Relaxed point defects in CaY4AgAlBi (Fmmm)

Each is one defect in a periodic cell, named by the atoms that it adds and removes. Nearby atoms may have rearranged, and its site needn't be the most stable one. Unless it was free, the lattice is the bulk crystal's, which may come from another functional.

One Bi vacancy (Ag8Al8Bi7Ca8Y32), relaxed in r2SCAN:
63
Lattice="0 -11.5725 0 0 0 13.5396 -11.3428 17.3588 -6.7698" pbc="T T T"
Ag -11.321 7.287 -6.689
Y -9.58 5.707 -4.799
Bi -8.507 2.893 -3.385
Y -5.647 -1.795 -2.029
Y -5.654 1.843 -1.989
Y -7.434 5.707 -1.971
Y -3.879 5.769 -1.968
Y -9.58 11.651 -1.971
Ag -5.693 7.287 -0.081
Ca -8.507 8.679 -0.123
Ag -11.321 10.072 -0.081
Al -1.458 -5.792 0.005
Ca -2.846 -2.896 -0.02
Al -7.131 -0.007 -0.034
Al -4.213 -0.006 -0.005
Ca -8.507 2.893 0.021
Ca -2.826 2.89 0.02
Ag -5.666 4.278 0.013
Al -9.883 5.793 -0.034
Y -0.024 -7.582 2.029
Y -0.017 -3.943 1.989
Y -5.695 -1.837 1.97
Y -1.793 -0.018 1.968
Y -5.68 1.814 1.985
Y -7.46 5.807 1.952
Y -3.906 5.802 1.956
Y -11.319 7.624 1.97
Y -9.554 11.551 1.952
Y -11.334 15.545 1.985
Bi -2.867 -2.893 3.385
Bi -8.507 2.893 3.385
Bi -2.857 2.893 3.385
Bi -8.507 8.679 3.385
Y -0.024 -9.777 4.741
Y -1.793 -5.769 4.802
Y -0.017 -1.843 4.781
Y -7.46 -0.021 4.817
Y -3.906 -0.016 4.814
Y -5.68 3.973 4.785
Y -9.554 5.807 4.817
Y -5.695 7.624 4.8
Y -11.319 9.735 4.8
Y -11.334 13.386 4.785
Ca -8.507 2.893 6.749
Ag -0.005 -4.278 6.783
Ca -2.846 -2.89 6.789
Al -1.458 0.006 6.765
Ag -5.666 1.508 6.757
Ca -2.826 2.896 6.75
Al -7.131 5.793 6.803
Al -4.213 5.792 6.775
Al -9.883 11.566 6.803
Ag -5.693 -1.5 6.851
Ca -8.507 8.679 6.893
Y -1.765 -5.802 8.726
Y -3.879 0.018 8.738
Y -7.434 0.079 8.74
Y -5.654 3.943 8.758
Y -5.647 7.582 8.799
Bi -2.815 -2.893 10.155
Bi -2.805 2.893 10.155
Y -1.765 0.016 11.584
Ag -0.005 -1.508 13.527
